Relaxed structures: AlLu on amorphous HfO2

The learned potential PET-MAD made the oxide and the electrode by melting and quenching. DFT then relaxed the atoms toward forces of 0.1 eV/Å.

A periodic stack of oxide and electrode (Al26Hf42Lu26O84), relaxed in r2SCAN:
178
Lattice="10.5 0 0 0 10.5 0 0 0 25.6602" pbc="T T T"
Hf 3.473 5.819 0.097
Hf 5.034 0.287 0.224
O 8.399 3.179 0.303
O 0.771 2.233 0.68
O 6.586 9.24 0.812
Hf 6.428 7.16 1.036
O 10.296 8.043 1.033
O 8.533 0.758 1.38
O 0.251 4.773 1.366
O 2.471 6.969 1.547
O 1.567 10.132 1.539
O 2.866 4.283 1.553
O 4.945 5.952 1.708
O 4.272 9.691 1.757
Hf 10.085 9.957 1.833
O 5.856 1.376 1.924
O 8.238 6.702 2.118
Hf 10.298 6.449 2.279
Hf 1.404 3.173 2.361
Hf 8.026 2.469 2.489
Hf 2.683 8.878 2.602
Hf 6.593 9.993 2.79
O 9.801 3.074 3.136
Hf 3.369 5.628 3.071
O 6.188 7.972 3.084
O 8.589 9.175 3.093
O 2.666 1.903 3.356
O 6.595 3.527 3.366
O 0.898 7.763 3.438
Hf 4.747 2.147 3.53
O 0.032 0.338 3.645
O 7.714 1.019 3.922
O 1.479 4.646 3.925
O 3.703 7.455 3.994
O 5.103 0.176 4.117
O 4.268 4.17 4.136
O 9.485 5.848 4.118
Hf 8.042 7.341 4.116
O 2.315 9.658 4.517
Hf 10.067 4.055 5.011
Hf 9.079 10.288 4.989
Hf 1.523 1.04 5.123
O 6.538 6.37 5.141
Hf 5.249 8.029 5.107
O 7.008 9.181 5.084
O 9.473 8.229 5.329
O 5.499 2.296 5.399
Hf 6.211 4.273 5.365
Hf 1.044 8.241 5.402
O 10.215 2.029 5.654
O 8.188 3.895 5.781
O 2.43 2.672 5.895
Hf 2.736 4.736 5.859
Hf 6.087 0.451 6.034
O 0.34 10.075 6.18
O 1.802 6.606 6.261
O 4.644 4.947 6.543
O 4.708 9.407 6.466
O 8.102 0.419 6.72
O 0.543 4.36 6.761
Lu 8.706 2.484 7.447
Al 0.996 10.246 7.947
Lu 1.732 2.66 8
Lu 0.905 5.941 8.257
Lu 3.979 9.888 8.454
Al 6.033 1.704 8.592
Lu 4.593 4.518 8.611
Lu 8.019 9.807 8.721
Al 7.455 4.737 9.576
Al 8.986 7.049 9.835
Al 9.986 0.956 10.039
Lu 6.003 7.377 9.994
Al 9.873 3.656 10.091
Al 4.31 2.036 10.339
Al 3.108 6.595 10.39
Lu 0.888 8.697 10.476
Al 2.326 3.704 10.727
Al 2.075 0.83 10.841
Al 5.93 10.282 10.861
Lu 7.451 2.161 11.233
Al 3.675 9.134 11.508
Lu 0.551 5.817 11.659
Lu 5.068 4.687 11.753
Lu 8.453 9.161 12.082
Lu 8.142 5.298 12.568
Lu 0.079 2.373 12.96
Al 5.837 7.444 13.009
Lu 3.97 1.678 13.267
Al 2.51 4.284 13.312
Al 1.447 10.16 13.463
Lu 2.79 7.234 13.649
Al 10.455 7.883 13.848
Al 6.435 10.402 13.866
Al 7.199 2.711 14.095
Al 0.114 5.096 14.456
Lu 5.203 4.842 14.848
Lu 7.918 7.434 15.134
Al 3.901 9.88 15.074
Lu 9.235 0.07 15.351
Al 5.036 7.621 15.568
Al 7.995 4.539 15.943
Lu 1.829 1.144 16.127
Lu 2.462 3.966 16.224
Al 1.209 8.787 16.165
Lu 5.391 1.789 16.381
Al 10.133 3.084 16.372
Al 2.888 6.665 16.546
Al 6.39 9.573 16.532
Lu 10.484 6.095 17.21
Lu 5.835 6.078 17.899
Lu 3.913 8.971 18.037
Lu 8.286 8.52 18.325
O 5.596 1.932 18.556
O 8.293 0.082 19.018
Hf 3.997 3.013 19.047
Hf 0.972 3.598 19.301
O 0.01 5.376 19.285
O 4.588 7.086 19.45
O 2.762 4.619 19.474
O 7.237 6.879 19.476
Hf 6.331 0.382 19.65
Hf 10.11 0.393 19.657
O 10.005 2.333 19.898
O 4.489 9.752 19.945
O 2.52 2.013 19.958
O 1.466 9.988 20.037
O 5.304 4.44 20.126
Hf 9.02 6.214 20.323
O 9.631 8.546 20.337
Hf 6.011 8.023 20.69
Hf 3.755 5.784 20.822
O 8.395 4.36 20.935
O 7.307 1.856 21.058
Hf 3.092 0.449 21.158
Hf 1.088 8.355 21.196
O 4.915 1.233 21.291
O 1.99 6.578 21.273
Hf 6.59 3.674 21.443
O 6.812 9.778 21.507
O 9.644 0.521 21.63
O 0.74 3.77 21.552
O 7.695 7.333 21.945
Hf 9.538 2.633 21.973
O 10.134 6.514 22.043
O 4.698 7.242 22.121
O 2.796 9.132 22.054
O 3.251 4.559 22.409
Hf 8.74 9.14 22.385
Hf 1.178 5.298 22.799
Hf 6.328 0.916 22.861
O 0.285 8.978 22.86
O 2.475 1.394 23.016
O 6.86 4.934 23.023
O 5.407 2.854 23.073
O 7.873 2.483 23.342
O 9.609 4.332 23.399
Hf 8.505 6.161 23.572
Hf 3.797 8.328 23.668
O 7.914 10.39 23.708
Hf 3.489 3.056 23.758
O 4.986 10.038 23.916
O 10.351 1.982 24.021
O 2.357 6.825 24.164
O 8.907 8.043 24.153
O 1.832 4.108 24.5
Hf 6.641 3.804 24.684
O 10.461 6.078 24.681
O 2.224 9.355 24.715
Hf 0.441 8.108 24.768
Hf 1.552 0.769 24.934
Hf 8.662 1.185 25.007
O 6.437 1.547 25.041
O 4.669 4.237 25.08
O 4.799 7.299 25.189
Hf 10.397 3.875 25.251
O 7.331 5.76 25.324
O 10.225 10.245 25.342
O 3.446 1.519 25.417

A periodic stack of oxide and electrode (Al26Hf42Lu26O84), relaxed in r2SCAN:
178
Lattice="10.5 0 0 0 10.5 0 0 0 25.461" pbc="T T T"
O 6.626 8.95 0.035
O 0.609 0.834 0.145
O 9.329 8.104 0.128
Hf 5.41 3.3 0.17
Hf 6.867 0.414 0.391
O 4.883 1.229 0.402
O 7.322 2.441 0.428
Hf 2.435 7.364 0.75
O 3.679 9.04 0.939
O 1.042 5.806 0.959
O 3.899 3.241 1.526
O 6.991 6.917 1.607
Hf 5.403 8.229 1.628
O 8.465 10.449 1.581
O 4.025 6.525 1.736
O 9.846 3.508 1.816
O 6.129 4.367 1.832
O 2.374 0.763 1.944
Hf 0.27 1.583 2.029
O 1.271 8.426 1.977
Hf 9.709 8.615 2.086
O 5.883 10.176 2.181
Hf 7.777 3.233 2.409
Hf 4.344 1.335 2.539
O 9.357 6.566 2.537
Hf 0.165 5.09 2.748
Hf 4.241 4.767 2.832
O 6.379 1.916 3.026
O 0.061 10.383 3.034
O 2.221 5.026 3.388
O 8.915 1.788 3.462
Hf 7.525 0.204 3.608
Hf 7.322 6.516 3.592
O 5.685 7.896 3.624
O 8.233 8.677 3.581
Hf 1.919 9.61 3.646
O 0.994 2.514 3.792
O 8.17 4.617 3.839
O 3.925 2.729 4.018
O 3.757 10.477 4.029
O 0.325 8.016 4.165
O 5.483 5.329 4.323
O 2.923 8.091 4.701
O 0.185 5.217 4.932
O 6.083 0.014 5.026
Hf 2.241 3.616 5.093
Hf 10.287 1.478 5.238
Hf 4.863 8.835 5.279
O 8.778 0.02 5.354
Hf 1.488 6.824 5.405
O 8.213 6.823 5.419
O 1.208 10.445 5.354
Hf 9.331 8.564 5.498
Hf 4.54 1.397 5.787
Hf 8.823 4.782 6.047
O 2.79 5.453 6.027
O 9.089 2.822 6.155
O 3.935 3.27 6.385
Hf 4.859 5.194 6.363
O 5.184 7.194 6.422
O 1.237 2.687 6.615
O 6.875 4.805 6.708
O 0.594 8.017 6.738
O 3.967 10.036 6.708
Lu 1.779 10.019 7.416
Lu 8.031 0.109 7.517
Lu 7.116 7.247 7.498
Lu 10.072 2.481 8.29
Lu 2.897 2.83 8.318
Al 9.834 8.116 8.283
Lu 6.755 3.374 8.467
Lu 5.012 0.082 8.643
Al 9.417 5.439 8.868
Al 4.498 4.949 9.492
Al 1.454 8.187 9.889
Al 7.197 8.956 9.942
Al 10.207 10.273 10.031
Al 2.594 0.31 10.228
Al 6.898 6.14 10.23
Lu 4.251 7.724 10.174
Al 4.844 2.368 10.623
Al 0.886 2.253 10.829
Lu 7.699 1.227 10.861
Lu 9.489 7.363 11.194
Lu 1.896 5.25 11.349
Lu 8.922 4.165 11.487
Al 4.772 10.334 11.786
Lu 5.377 4.709 12.351
Lu 6.369 8.034 12.649
Lu 1.393 9.448 12.636
Al 8.78 9.684 12.758
Lu 2.982 2.047 13.061
Al 3.589 7.141 13.197
Lu 10.078 1.738 13.407
Al 0.246 4.671 14.05
Lu 6.719 0.944 14.226
Al 7.634 3.993 14.184
Al 3.114 4.785 14.271
Al 4.029 9.598 14.277
Lu 8.764 7.14 14.542
Al 5.71 6.072 14.977
Al 1.649 0.367 15.362
Lu 1.438 7.678 15.36
Al 9.524 10.042 15.437
Al 6.288 8.611 15.723
Al 4.126 1.187 15.88
Lu 9.187 2.616 16.316
Lu 1.945 3.209 16.609
Lu 5.551 3.495 16.607
Al 7.874 5.246 16.556
Al 10.491 5.496 16.561
Al 3.362 5.867 16.625
Lu 3.717 9.014 17.41
Al 0.677 9.784 17.68
Lu 8.781 8.077 17.949
Lu 5.906 6.575 18.02
O 9.407 2.435 18.444
O 7.515 10.156 18.627
O 1.879 2.448 18.651
Hf 3.751 1.717 18.813
O 5.611 2.576 18.787
Hf 8.976 4.578 18.96
Hf 7.591 1.601 19.09
O 4.311 10.357 19.063
O 4.519 7.893 19.253
O 0.956 0.063 19.469
O 7.186 7.675 19.483
O 5.236 5.272 19.578
O 9.765 6.887 19.841
Hf 6.01 9.452 19.76
O 2.193 5.365 19.9
Hf 0.342 2.011 19.96
O 7.58 3.617 20.049
O 0.002 4.027 20.172
Hf 3.733 6.393 20.397
Hf 0.37 8.885 20.421
O 6.473 0.845 20.725
O 9.031 1.227 20.688
Hf 5.608 3.632 20.658
O 3.887 2.401 20.867
O 1.887 7.623 20.975
Hf 0.627 5.727 21.061
Hf 7.92 7.211 21.336
O 6.328 8.745 21.636
O 9.204 8.79 21.561
O 4.102 4.718 21.778
O 9.034 5.525 21.833
O 1.124 2.132 21.852
O 6.513 5.743 22.151
Hf 7.749 1.245 22.328
O 4.138 7.304 22.29
O 0.963 9.586 22.394
O 6.547 2.963 22.465
Hf 2.864 3.089 22.512
O 1.542 4.701 22.621
Hf 2.355 8.152 22.999
O 9.034 2.726 23.058
Hf 7.937 4.412 23.084
O 0.423 7.038 23.111
O 7.926 7.841 23.426
Hf 4.814 5.652 23.464
Hf 5.678 8.923 23.514
O 9.239 0.257 23.61
Hf 9.846 8.816 23.612
O 6.558 0.28 23.748
Hf 0.268 1.73 23.72
O 3.779 9.548 23.72
O 2.477 1.536 23.902
O 4.088 3.833 24.158
Hf 0.641 5.33 24.436
O 2.709 6.483 24.375
O 6.504 4.887 24.602
O 9.052 5.425 24.59
O 5.493 7.174 24.63
O 0.581 3.413 24.689
O 1.52 8.87 24.824
Hf 7.629 6.838 25.166
Hf 2.623 0.098 25.311

A periodic stack of oxide and electrode (Al26Hf42Lu26O84), relaxed in r2SCAN:
178
Lattice="10.5 0 0 0 10.5 0 0 0 25.4846" pbc="T T T"
O 1.228 0.633 0.033
Hf 1.434 4.439 0.214
O 7.722 3.328 0.457
Hf 6.117 9.552 0.615
O 10.341 5.851 0.727
O 4.99 2.671 1.134
O 0.115 3.219 1.051
O 7.832 5.78 1.061
O 9.914 8.452 1.069
O 2.393 5.973 1.179
O 7.442 8.084 1.154
O 4.879 5.893 1.335
O 4.213 0.013 1.466
Hf 10.386 1.264 1.595
Hf 6.93 1.854 1.686
Hf 1.118 7.465 1.697
Hf 9.007 4.317 1.821
O 2.079 9.233 1.832
O 2.671 3.716 1.862
O 7.532 10.422 1.957
O 5.311 8.441 2.27
Hf 6.447 6.626 2.368
O 8.735 2.343 2.543
O 1.663 1.38 2.564
Hf 3.686 2.162 2.71
Hf 8.842 8.983 2.677
Hf 3.466 5.362 2.928
Hf 3.697 9.252 3.161
O 10.085 10.47 3.225
O 5.76 1.466 3.262
O 2.699 7.342 3.281
O 7.44 4.978 3.431
O 10.103 4.8 3.475
O 10.4 7.524 3.518
O 4.467 3.739 3.793
O 7.748 7.673 3.776
O 5.129 6.205 3.962
O 3.59 0.594 4.184
Hf 1.254 0.743 4.483
Hf 8.864 6.092 4.546
O 2.162 2.699 4.643
O 2.111 5.375 4.631
O 1.999 9.292 4.721
Hf 5.818 0.737 5.093
Hf 5.844 4.645 5.094
Hf 1.443 7.291 5.051
O 5.094 9.212 5.139
Hf 0.601 4.029 5.205
O 6.586 2.774 5.396
O 10.348 1.929 5.475
O 7.672 0.373 5.782
O 9.033 4.225 5.806
O 10.414 6.192 5.922
O 7.253 6.069 5.988
Hf 8.412 2.298 6.121
Hf 3.184 2.777 6.437
Hf 6.091 7.79 6.368
O 4.412 4.423 6.519
Lu 3.246 9.855 6.522
O 4.642 1.305 6.622
O 2.271 7.591 6.879
O 1.417 3.61 6.993
Lu 8.775 5.579 7.677
Lu 8.184 9.81 7.671
Lu 0.689 1.544 7.761
Lu 3.749 6.137 7.781
Lu 5.544 1.82 8.68
Lu 1.105 8.301 8.695
Al 4.885 8.996 8.72
Al 8.524 2.436 8.838
Al 6.346 7 9.399
Al 2.771 3.243 9.502
Al 8.844 7.897 9.891
Lu 2.92 0.316 10.026
Al 7.201 4.514 10.021
Al 2.066 5.758 10.195
Lu 9.839 0.319 10.736
Lu 10.093 4.206 10.712
Lu 6.5 9.751 10.985
Al 7.563 2.148 11.28
Lu 4.607 4.641 11.331
Lu 3.854 7.729 11.481
Al 4.964 1.825 11.648
Al 0.223 7.064 11.66
Al 1.873 2.388 11.949
Lu 7.327 6.742 12.193
Al 1.435 9.365 12.153
Al 3.831 10.348 12.99
Al 9.752 2.673 13.178
Lu 1.822 5.114 13.257
Lu 6.931 3.942 13.642
Lu 6.732 0.729 13.83
Lu 9.351 8.757 13.83
Al 9.529 5.557 14.028
Al 4.685 6.014 13.984
Al 5.568 8.516 14.139
Lu 3.917 2.831 14.379
Lu 1.266 0.837 14.581
Lu 2.282 8.044 14.835
Al 7.36 6.682 15.262
Al 8.949 1.613 15.437
Al 4.186 0.11 15.648
Al 0.604 3.612 15.625
Al 5.623 4.818 16.196
Al 8.376 4.368 16.276
Al 2.943 5.218 16.293
Al 10.482 9.54 16.346
Lu 10.478 6.453 16.88
Lu 6.267 2.26 17.181
Lu 5.01 7.752 17.321
Lu 2.754 2.311 17.407
Al 2.377 9.487 17.403
Lu 9.728 2.298 18.117
O 4.538 2.643 18.624
O 6.446 6.233 18.793
Hf 4.584 5.029 18.936
O 0.84 6.236 18.903
O 7.559 2.504 19.007
O 1.329 2.279 19.11
Hf 7.737 4.606 19.148
O 3.877 6.943 19.163
O 5.725 8.834 19.228
O 1.616 9.41 19.242
O 9.018 7.894 19.296
O 9.697 4.011 19.496
Hf 1.278 4.377 19.538
O 9.578 1.038 19.923
Hf 7.175 7.682 20
Hf 3.72 8.74 19.984
Hf 0.361 7.844 20.052
Hf 0.997 0.571 20.296
O 3.25 0.705 20.494
O 3.206 4.322 20.535
Hf 4.596 2.495 20.617
O 5.867 4.197 20.551
Hf 7.983 1.832 20.909
O 8.124 5.732 20.962
O 6.117 1.352 21.192
O 2.219 8.042 21.222
O 10.359 9.451 21.379
O 5.877 6.861 21.51
O 0.896 3.999 21.573
O 0.11 6.678 21.693
O 7.454 8.86 21.715
O 4.537 9.357 21.981
O 8.098 3.467 22.061
O 1.282 1.125 22.217
Hf 9.738 4.956 22.391
Hf 6.641 5.161 22.39
Hf 3.287 0.384 22.539
O 3.755 2.587 22.538
Hf 2.567 4.396 22.676
O 8.769 0.946 22.75
Hf 8.963 9.424 22.817
Hf 5.848 8.22 23
O 3.179 6.372 23.058
Hf 1.485 7.575 23.083
O 2.166 9.543 23.472
O 8.329 5.832 23.633
O 6.139 3.442 23.68
O 0.973 5.421 23.781
O 9.748 3.333 23.858
O 10.043 8.116 23.902
Hf 0.386 1.678 23.956
O 5.717 6.364 23.954
Hf 7.92 2.416 24.2
O 1.86 2.969 24.259
O 7.398 8.837 24.288
O 3.904 0.791 24.415
Hf 4.592 2.689 24.681
O 3.6 4.497 24.694
O 4.7 8.596 24.871
Hf 3.98 6.501 25.061
O 6.524 1.034 25.236
O 2.173 7.797 25.179
O 9.31 1.148 25.268
Hf 8.742 7.121 25.286
Hf 2.775 9.824 25.479

A periodic stack of oxide and electrode (Al26Hf42Lu26O84), relaxed in r2SCAN:
178
Lattice="10.5 0 0 0 10.5 0 0 0 25.4184" pbc="T T T"
O 9.665 0.535 0.144
O 4.967 0.821 0.212
Hf 3.271 2.224 0.397
Hf 3.292 7.478 0.423
Hf 7.39 7.542 0.4
O 1.314 1.642 0.739
O 7.314 0.043 0.802
O 4.344 5.834 0.899
O 9.159 6.271 0.861
O 9.062 3.159 1.004
O 3.026 9.41 1.219
O 1.468 6.755 1.268
O 5.473 8.11 1.309
O 6.832 5.601 1.362
Hf 7.01 2.053 1.457
O 5.15 3.168 1.503
Hf 5.002 10.055 1.762
O 2.622 3.924 1.931
O 0.616 9.704 1.872
Hf 9.084 9.868 1.927
Hf 8.711 4.822 2.164
O 3.37 1.336 2.318
O 7.866 8.238 2.338
Hf 5.517 6.147 2.827
O 8.532 0.983 2.889
O 7.451 3.384 2.899
Hf 1.829 5.654 2.898
O 5.878 0.961 2.959
O 3.583 6.838 3.023
Hf 2.031 0.002 3.091
O 0.001 4.674 3.216
Hf 3.943 3.132 3.262
O 4.087 9.739 3.627
O 7.707 5.798 3.808
O 0.912 1.411 3.88
O 5.309 4.477 4.039
O 9.441 9.308 4.018
O 5.73 7.524 4.319
Hf 7.763 7.934 4.338
O 2.418 4.262 4.443
O 1.569 6.991 4.496
Hf 0.513 3.163 4.645
Hf 3.545 8.032 4.754
Hf 8.602 0.657 4.907
Hf 7.21 3.737 4.865
O 1.925 9.533 4.947
Hf 5.307 0.428 5.016
O 3.925 1.97 4.971
O 9.097 2.722 5.017
O 7.056 9.767 5.098
O 6.78 1.843 5.344
O 9.064 7.274 5.709
Hf 0.283 8.436 5.685
O 3.85 6.488 5.98
O 4.392 9.428 6.222
O 0.26 4.319 6.338
Hf 2.233 5.314 6.294
O 9.74 10.269 6.364
O 7.458 4.751 6.628
Al 3.353 2.561 6.711
O 0.872 6.768 6.875
Hf 9.492 5.756 7.073
Lu 5.552 5.941 7.087
Lu 2.438 10.272 7.208
Lu 5.67 9.321 8.157
Lu 0.719 3.051 8.29
Lu 9.509 9.979 8.47
Lu 7.639 3.805 8.736
Al 3.445 4.457 8.725
Lu 1.447 7.296 8.867
Al 7.973 7.163 9.085
Lu 4.219 1.558 9.366
Al 9.938 5.434 9.769
Al 3.229 9.211 10.048
Al 1.299 0.552 10.108
Lu 5.102 6.694 10.184
Al 5.47 3.822 10.717
Lu 7.637 1.344 10.799
Al 9.761 3.272 11.065
Al 7.528 8.671 11.153
Al 5.352 10.054 11.175
Lu 2.274 3.365 11.448
Lu 10.453 8.569 11.623
Al 2.612 7.001 11.78
Lu 7.773 5.553 11.924
Al 4.773 1.84 12.344
Al 10.332 0.9 12.396
Al 0.248 5.653 12.414
Lu 2.798 10.118 12.959
Lu 4.572 5.167 13.237
Lu 5.34 7.939 13.166
Al 6.739 3.093 13.419
Lu 7.043 0.188 13.748
Al 8.451 7.961 13.801
Al 1.535 1.921 14.118
Lu 9.485 3.306 14.093
Al 1.789 4.536 14.21
Al 2.54 7.417 14.416
Al 7.201 5.548 15.012
Lu 4.254 2.713 15.107
Lu 10.342 10.019 15.099
Al 4.757 9.668 15.418
Lu 10.35 6.43 15.521
Al 5.013 6.832 15.886
Al 2.519 0.611 16.121
Al 7.282 1.949 16.096
Al 2.939 5.389 16.361
Lu 7.387 8.535 16.427
Lu 1.027 3.159 16.751
Al 8.755 4.304 16.965
Lu 2.534 8.421 17.219
Lu 5.768 4.388 17.674
Lu 5.2 0.714 17.878
O 1.032 9.172 18.626
O 7.903 4.262 18.765
Hf 1.098 0.657 18.915
Hf 7.979 2.174 18.924
O 1.276 2.766 18.859
O 5.846 2.494 19.118
O 3.724 8.362 19.086
O 5.849 5.848 19.405
O 1.817 6.191 19.353
Hf 0.12 7.424 19.364
O 3.537 0.782 19.532
O 9.579 0.932 19.454
Hf 3.893 6.399 19.627
O 8.498 7.784 19.59
O 6.058 9.933 19.622
O 3.573 4.334 19.756
Hf 1.468 4.261 20.157
Hf 7.771 5.796 20.196
O 9.9 5.643 20.326
Hf 4.391 2.588 20.535
Hf 4.097 9.619 20.615
Hf 7.386 9.046 20.819
O 1.129 0.801 20.94
O 7.873 2.015 21.036
O 0.742 8.146 21.042
O 0.031 3.253 21.484
O 3.818 7.185 21.51
O 6.98 7.189 21.537
Hf 9.742 1.287 21.585
O 2.656 3.063 21.641
O 5.502 3.398 21.891
O 1.601 5.437 21.946
O 8.011 4.689 21.984
O 5.581 9.205 22.014
O 4.277 0.998 22.052
O 8.616 10.001 22.122
O 2.761 9.551 22.182
Hf 9.966 5.028 22.406
Hf 1.871 7.666 22.532
Hf 2.229 1.225 22.583
Hf 7.117 2.819 22.816
Hf 5.571 7.268 23.026
O 10.294 6.918 23.097
Hf 2.894 4.494 23.294
O 4.664 5.516 23.425
O 0.495 0.575 23.457
O 6.609 0.9 23.473
O 8.995 2.039 23.47
Hf 4.888 10.329 23.71
O 1.789 2.918 24.077
O 4.177 8.305 24.18
O 6.704 8.86 24.244
Hf 8.217 10.303 24.21
O 2.244 6.14 24.319
O 2.948 0.53 24.411
O 10.29 4.627 24.381
O 6.793 6.274 24.355
O 4.173 3.398 24.496
O 1.424 8.409 24.521
O 6.91 3.197 24.887
Hf 10.334 2.559 24.989
Hf 0.171 6.686 25.039
Hf 5.604 4.719 25.19
O 9.116 8.597 25.287
Hf 1.165 10.24 25.311

A periodic stack of oxide and electrode (Al26Hf42Lu26O84), relaxed in r2SCAN:
178
Lattice="10.5 0 0 0 10.5 0 0 0 26.2742" pbc="T T T"
Hf 6.049 3.784 0.073
O 7.722 5.146 0.214
Hf 4.779 0.059 0.431
O 3.135 1.026 0.366
Hf 1.207 1.298 0.569
Hf 10.327 8.425 0.758
Hf 7.845 0.947 0.94
O 5.798 1.854 0.949
O 9.732 1.568 1.191
O 8.738 9.589 1.304
O 6.887 7.193 1.444
O 9.828 4.591 1.546
O 2.163 5.168 1.456
O 0.976 9.996 1.477
O 1.49 7.59 1.633
O 3.874 9.501 2.014
O 6.37 10.154 2.042
O 6.205 4.277 2.084
O 9.499 7.103 2.21
O 1.374 2.401 2.273
Hf 7.954 5.465 2.276
O 7.855 2.202 2.663
Hf 0.78 5.957 2.657
Hf 9.822 2.896 2.761
Hf 7.71 8.498 2.77
Hf 2.181 8.964 2.971
Hf 5.854 2.623 3.299
O 4.154 1.373 3.401
Hf 4.997 10.058 3.758
O 3.986 3.696 3.924
O 1.023 4.357 3.894
O 8.805 4.426 3.883
O 7.558 6.636 3.854
Hf 2.387 2.385 3.969
O 1.666 0.177 4.072
O 1.239 7.382 4.197
O 6.349 8.705 4.246
O 8.88 9.469 4.261
O 3.674 8.61 4.403
O 10.439 2.147 4.596
O 6.476 0.996 4.677
Hf 10.32 0.108 4.993
O 6.403 3.694 4.996
Hf 7.504 5.555 5.525
Hf 10.433 4.118 5.639
O 5.308 5.896 5.588
O 9.782 6.064 5.846
O 2.336 3.119 5.918
Hf 4.403 4.095 5.854
Hf 7.33 9.641 5.909
Hf 4.707 7.783 6.022
O 5.186 9.783 6.169
O 8.821 0.704 6.289
Hf 7.213 2.165 6.34
Hf 0.895 7.341 6.266
O 8.586 3.729 6.409
O 7.096 7.585 6.406
O 0.472 9.334 6.414
O 2.88 7.241 6.722
O 5.127 2.449 6.889
O 3.751 4.661 7.738
Lu 4.909 0.507 7.911
Lu 1.868 3.5 8.023
Lu 9.777 10.145 8.109
Lu 8.106 7.386 8.293
Lu 8.813 4.058 8.578
Lu 3.276 6.462 8.836
Lu 5.423 3.638 8.881
Al 7.459 1.384 9.239
Al 0.372 6.318 9.188
Al 5.284 8.461 9.307
Al 3.146 2.117 10.099
Al 6.402 6.095 10.228
Lu 2.583 9.751 10.545
Lu 10.207 1.672 10.591
Al 10.282 8.475 10.613
Al 1.441 4.125 11.039
Lu 7.505 9.229 10.955
Al 7.334 3.235 11.229
Lu 9.186 5.508 11.475
Lu 5.293 1.097 11.718
Lu 4.398 4.57 11.854
Al 4.678 7.934 11.881
Lu 1.815 6.891 12.196
Al 2.292 1.684 12.435
Al 8.093 1.081 12.774
Al 6.692 6.55 12.857
Al 9 7.8 13.165
Lu 0.232 10.046 13.237
Al 3.316 9.448 13.631
Lu 10.312 2.825 13.772
Lu 6.601 3.656 14.109
Lu 6.566 9.414 14.138
Lu 3.085 3.809 14.694
Lu 4.417 6.825 14.842
Al 2.15 0.984 14.903
Lu 0.226 6.075 14.897
Al 4.872 1.369 14.952
Al 7.535 6.449 15.359
Al 8.008 1.353 15.551
Al 9.243 8.718 15.691
Al 8.74 4.082 15.979
Al 0.002 0.828 16.254
Al 4.445 9.555 16.26
Al 0.783 3.65 16.683
Lu 1.63 8.827 16.66
Al 2.481 5.747 16.881
Al 6.884 8.511 16.932
Lu 2.962 1.579 17.517
Lu 9.452 6.39 17.941
Al 9.179 2.45 18.02
Lu 5.441 6 18.031
Lu 9.176 9.832 18.553
O 7.589 5.762 18.948
O 5.309 4.482 19.51
O 2.87 2.111 19.583
O 9.174 3.449 19.637
Hf 0.764 3.844 19.698
O 0.198 5.791 19.718
O 5.305 7.45 19.715
O 6.189 2.256 20.087
Hf 7.393 7.485 20.119
Hf 7.318 4.039 20.23
O 4.04 10.293 20.15
Hf 1.811 0.342 20.379
O 7.484 9.672 20.377
O 10.337 9.989 20.41
Hf 4.176 3.331 20.637
O 2.082 8.663 20.592
Hf 0.294 7.613 20.667
O 2.478 4.514 20.79
Hf 5.79 0.509 20.936
Hf 4.049 8.371 20.899
O 0.749 2.267 21.072
O 6.928 5.799 21.341
O 8.92 7.651 21.494
O 4.522 1.801 22.013
Hf 8.901 9.789 21.991
O 7.511 3.499 22.221
O 5.243 9.336 22.217
O 1.998 0.468 22.395
O 0.729 6.263 22.416
O 3.619 7.044 22.43
O 4.543 4.378 22.523
O 7.1 0.592 22.571
Hf 2.483 5.331 22.647
O 0.225 8.776 22.68
O 9.527 0.929 22.952
Hf 0.692 2.098 23.087
Hf 6.538 5.133 23.146
O 2.287 3.382 23.563
O 6.156 7.302 23.645
O 8.229 8.829 23.666
Hf 7.96 2.083 23.832
Hf 4.271 2.493 23.925
O 9.675 3.228 23.897
Hf 9.879 7.189 23.901
Hf 1.596 9.651 23.927
Hf 6.372 9.647 23.955
O 8.299 5.69 24.088
O 6.149 3.2 24.262
Hf 4.284 7.302 24.4
O 4.899 0.695 24.62
O 2.919 5.908 24.603
O 3.28 8.962 24.596
O 1.016 0.829 24.795
O 0.39 5.652 25.113
O 0.573 8.431 25.143
O 7.459 0.441 25.218
O 5.557 5.629 25.293
Hf 9.503 4.335 25.642
Hf 7.082 7.002 25.722
O 5.652 8.699 25.687
O 4.004 3.527 25.76
O 8.989 7.438 25.802
O 7.979 2.788 25.889
Hf 2.212 4.556 25.934
O 0.771 3.198 25.996
